Relaxed crystal structures

LiHg2GaS4 (I-42m), relaxed in r2SCAN:
{"group": "I-42m", "cell": {"a": 5.767, "c": 11.035}, "sites": [["Li", "2a", 0, 0, 0], ["Hg", "4d", 0, 0.5, 0.25], ["Ga", "2b", 0, 0, 0.5], ["S", "8i", 0.2373, 0.2373, 0.3895]]}

LiCd2GaS4 (I-42m), relaxed in r2SCAN:
{"group": "I-42m", "cell": {"a": 5.745, "c": 11.006}, "sites": [["Li", "2a", 0, 0, 0], ["Cd", "4d", 0, 0.5, 0.25], ["Ga", "2b", 0, 0, 0.5], ["S", "8i", 0.2366, 0.2366, 0.3874]]}
